Relaxed structures: Pm-3m LaZn(111) on P42/mnm GeO2(101)

2 cells of LaZn(111) on 2 of GeO2(101), with [10-1] along [10-1]; the film is strained by −0.5% and −3.9% in the plane and +2.2% along its normal. The learned potential PET-MAD placed the film on the substrate, for up to three pairs of terminations. DFT then relaxed up to 6 Å on each side of the interface, with the rest of the substrate held and the rest of the film rigid, and the same atoms of each slab alone.

The interface (32 Ge, 12 La, 64 O and 12 Zn atoms), relaxed in r2SCAN+rVV10:
120
Lattice="0 5.2558 0 -8.7991 0 0 0 0 46.08" pbc="T T F"
O -8.069 1.678 6.824
O -3.669 1.678 6.824
O -7.333 4.305 6.825
O -2.934 4.305 6.825
Ge -8.42 0.202 7.697
Ge -4.02 0.202 7.697
Ge -6.985 2.829 7.696
Ge -2.585 2.829 7.696
O -5.823 1.628 8.38
O -1.423 1.628 8.38
O -5.18 4.257 8.385
O -0.781 4.257 8.385
O -7.878 0.387 9.421
O -3.478 0.387 9.421
O -7.521 3.014 9.421
O -3.121 3.014 9.421
Ge -6.556 1.548 10.109
Ge -2.156 1.548 10.109
Ge -4.444 4.176 10.11
Ge -0.044 4.176 10.11
O -5.72 0.058 10.859
O -1.32 0.058 10.859
O -5.28 2.686 10.86
O -0.88 2.686 10.86
O -7.451 1.473 11.779
O -3.052 1.473 11.779
O -7.947 4.1 11.779
O -3.547 4.1 11.779
Ge -4.4 2.609 12.52
Ge 0 2.609 12.52
Ge -6.599 5.237 12.52
Ge -2.2 5.237 12.52
O -5.255 1.106 13.255
O -0.856 1.106 13.255
O -5.744 3.734 13.255
O -1.344 3.734 13.255
O -7.943 2.539 14.191
O -3.544 2.539 14.191
O -7.455 5.167 14.191
O -3.055 5.167 14.191
Ge -4.4 1.036 14.927
Ge 0 1.036 14.927
Ge -6.599 3.664 14.927
Ge -2.2 3.664 14.927
O -5.744 2.161 15.662
O -1.344 2.161 15.662
O -5.255 4.789 15.662
O -0.856 4.789 15.662
O -7.943 0.966 16.598
O -3.544 0.966 16.598
O -7.455 3.594 16.598
O -3.055 3.594 16.598
Ge -6.599 2.091 17.333
Ge -2.2 2.091 17.333
Ge -4.4 4.719 17.333
Ge 0 4.719 17.333
O -5.744 0.588 18.069
O -1.344 0.588 18.069
O -5.255 3.216 18.069
O -0.856 3.216 18.069
O -7.455 2.021 19.005
O -3.055 2.021 19.005
O -7.943 4.649 19.005
O -3.544 4.649 19.005
Ge -6.599 0.518 19.74
Ge -2.2 0.518 19.74
Ge -4.4 3.146 19.74
Ge 0 3.146 19.74
O -0.858 1.629 20.474
O -5.261 1.655 20.469
O -5.735 4.287 20.495
O -1.342 4.275 20.478
O -7.448 0.442 21.417
O -3.063 0.458 21.443
O -7.966 3.052 21.413
O -3.521 3.09 21.396
Ge -4.407 1.626 22.11
Ge -6.646 4.182 22.134
Ge -0.023 1.491 22.155
Ge -2.141 4.212 22.159
O -5.291 0.154 22.94
O -1.349 2.65 22.868
O -5.709 2.744 22.856
O -0.862 0.031 22.95
O -8.018 1.549 23.819
O -7.39 4.144 23.823
O -3.072 4.054 23.795
O -3.622 1.629 23.869
Ge -4.191 0 24.373
Ge -2.039 2.422 24.527
Ge -6.679 2.578 24.488
Ge -8.712 5.243 24.919
O -1.752 0.924 25.396
O -1.222 3.538 25.581
O -4.571 5.159 26.037
La -2.275 4.738 27.257
La -5.422 1.965 27.445
O -3.346 2.542 27.721
Zn -8.718 2.093 29.047
Zn -4.648 4.818 29.451
La -2.904 2.148 30.041
La -7.544 4.727 30.037
Zn -5.932 2.121 30.854
Zn -1.646 4.76 31.093
La -0.068 2.119 32.327
La -4.535 4.736 32.412
Zn -3.08 2.114 33.305
Zn -7.48 4.742 33.305
La -6.013 2.114 34.407
La -1.614 4.742 34.407
Zn -0.153 2.114 35.537
Zn -4.553 4.742 35.537
La -3.105 2.108 36.479
La -7.505 4.736 36.479
Zn -6.042 2.102 37.817
Zn -1.643 4.73 37.817
La -0.217 2.099 38.901
La -4.617 4.727 38.901
Zn -3.214 2.099 39.393
Zn -7.613 4.727 39.393

The strained slab of Pm-3m LaZn(111) alone (12 La and 12 Zn atoms), relaxed in r2SCAN+rVV10:
24
Lattice="0 5.2558 0 -8.7991 0 0 0 0 25.6" pbc="T T F"
La -5.778 2.214 7.133
La -1.378 4.842 7.133
Zn -8.713 2.214 8.089
Zn -4.314 4.842 8.089
La -2.914 2.214 9.249
La -7.314 4.842 9.249
Zn -5.86 2.213 10.266
Zn -1.46 4.841 10.266
La -8.798 2.213 11.371
La -4.398 4.841 11.371
Zn -2.966 2.213 12.414
Zn -7.366 4.841 12.414
La -5.899 2.213 13.516
La -1.5 4.841 13.516
Zn -0.039 2.212 14.646
Zn -4.439 4.84 14.646
La -2.991 2.206 15.588
La -7.391 4.834 15.588
Zn -5.928 2.2 16.926
Zn -1.529 4.828 16.926
La -0.103 2.198 18.01
La -4.503 4.825 18.01
Zn -3.1 2.198 18.503
Zn -7.499 4.826 18.503

The interface (32 Ge, 12 La, 64 O and 12 Zn atoms), relaxed in r2SCAN+rVV10:
120
Lattice="0 5.2558 0 -8.7991 0 0 0 0 46.08" pbc="T T F"
O -8.069 1.678 6.803
O -3.669 1.678 6.803
O -7.333 4.305 6.804
O -2.934 4.305 6.804
Ge -8.42 0.202 7.676
Ge -4.02 0.202 7.676
Ge -6.985 2.829 7.675
Ge -2.585 2.829 7.675
O -5.823 1.628 8.359
O -1.423 1.628 8.359
O -5.18 4.257 8.364
O -0.781 4.257 8.364
O -7.878 0.387 9.4
O -3.478 0.387 9.4
O -7.521 3.014 9.4
O -3.121 3.014 9.4
Ge -6.556 1.548 10.088
Ge -2.156 1.548 10.088
Ge -4.444 4.176 10.089
Ge -0.044 4.176 10.089
O -5.72 0.058 10.838
O -1.32 0.058 10.838
O -5.28 2.686 10.839
O -0.88 2.686 10.839
O -7.451 1.473 11.758
O -3.052 1.473 11.758
O -7.947 4.1 11.758
O -3.547 4.1 11.758
Ge -4.4 2.609 12.499
Ge 0 2.609 12.499
Ge -6.599 5.237 12.499
Ge -2.2 5.237 12.499
O -5.255 1.106 13.234
O -0.856 1.106 13.234
O -5.744 3.734 13.234
O -1.344 3.734 13.234
O -7.943 2.539 14.17
O -3.544 2.539 14.17
O -7.455 5.167 14.17
O -3.055 5.167 14.17
Ge -4.4 1.036 14.906
Ge 0 1.036 14.906
Ge -6.599 3.664 14.906
Ge -2.2 3.664 14.906
O -5.744 2.161 15.641
O -1.344 2.161 15.641
O -5.255 4.789 15.641
O -0.856 4.789 15.641
O -7.943 0.966 16.577
O -3.544 0.966 16.577
O -7.455 3.594 16.577
O -3.055 3.594 16.577
Ge -6.599 2.091 17.312
Ge -2.2 2.091 17.312
Ge -4.4 4.719 17.312
Ge 0 4.719 17.312
O -5.744 0.588 18.048
O -1.344 0.588 18.048
O -5.255 3.216 18.048
O -0.856 3.216 18.048
O -7.455 2.021 18.984
O -3.055 2.021 18.984
O -7.943 4.649 18.984
O -3.544 4.649 18.984
Ge -6.599 0.518 19.719
Ge -2.2 0.518 19.719
Ge -4.4 3.146 19.719
Ge 0 3.146 19.719
O -1.341 4.278 20.436
O -5.264 1.645 20.455
O -0.873 1.661 20.451
O -5.734 4.278 20.452
O -3.063 0.443 21.387
O -7.452 0.463 21.391
O -7.951 3.092 21.389
O -3.561 3.067 21.411
Ge -4.452 1.526 22.131
Ge -0.041 1.622 22.118
Ge -6.555 4.231 22.125
Ge -2.177 4.196 22.088
O -0.869 0.127 22.836
O -5.262 0.06 22.932
O -5.734 2.719 22.896
O -1.382 2.734 22.904
O -7.484 4.125 23.743
O -7.96 1.527 23.787
O -3.623 1.5 23.816
O -2.973 4.272 23.776
Ge -8.726 5.242 24.47
Ge -6.692 2.623 24.553
Ge -2.541 2.674 24.563
Ge -4.24 5.173 24.796
O -5.766 0.299 25.639
O -1.239 2.689 25.7
O -3.842 3.469 25.79
O -3.245 0.757 26.132
La -1.661 4.592 26.903
Zn -7.001 4.704 27.127
La -5.016 1.977 27.205
Zn -8.472 2 29.199
Zn -4.028 4.873 29.566
Zn -1.282 4.959 29.777
La -7.056 4.683 30.216
La -2.543 2.276 30.639
Zn -5.548 2.055 31.204
Zn -1.019 4.815 32.106
La -8.436 2.163 32.83
La -4.037 4.791 32.83
Zn -2.57 2.163 33.932
Zn -6.97 4.791 33.932
La -5.526 2.157 34.959
La -1.127 4.785 34.959
Zn -8.469 2.158 36.139
Zn -4.07 4.785 36.139
La -2.629 2.148 37.159
La -7.028 4.776 37.159
Zn -5.595 2.143 38.262
Zn -1.195 4.771 38.262
La -8.547 2.136 39.244
La -4.147 4.764 39.244

The strained slab of Pm-3m LaZn(111) alone (12 La and 12 Zn atoms), relaxed in r2SCAN+rVV10:
24
Lattice="0 5.2558 0 -8.7991 0 0 0 0 25.6" pbc="T T F"
Zn -7.505 0.194 7.027
Zn -3.106 2.874 7.029
La -1.706 0.241 7.672
La -6.107 2.826 7.673
Zn -4.689 0.2 8.741
Zn -0.291 2.868 8.743
La -7.638 0.227 10.022
La -3.24 2.841 10.023
Zn -1.803 0.213 10.872
Zn -6.203 2.854 10.874
La -4.752 0.22 12.085
La -0.352 2.848 12.085
Zn -7.685 0.22 13.188
Zn -3.285 2.848 13.188
La -1.841 0.214 14.215
La -6.241 2.842 14.215
Zn -4.785 0.215 15.395
Zn -0.385 2.842 15.395
La -7.743 0.205 16.415
La -3.344 2.833 16.415
Zn -1.91 0.2 17.518
Zn -6.31 2.828 17.518
La -4.862 0.193 18.5
La -0.462 2.821 18.5
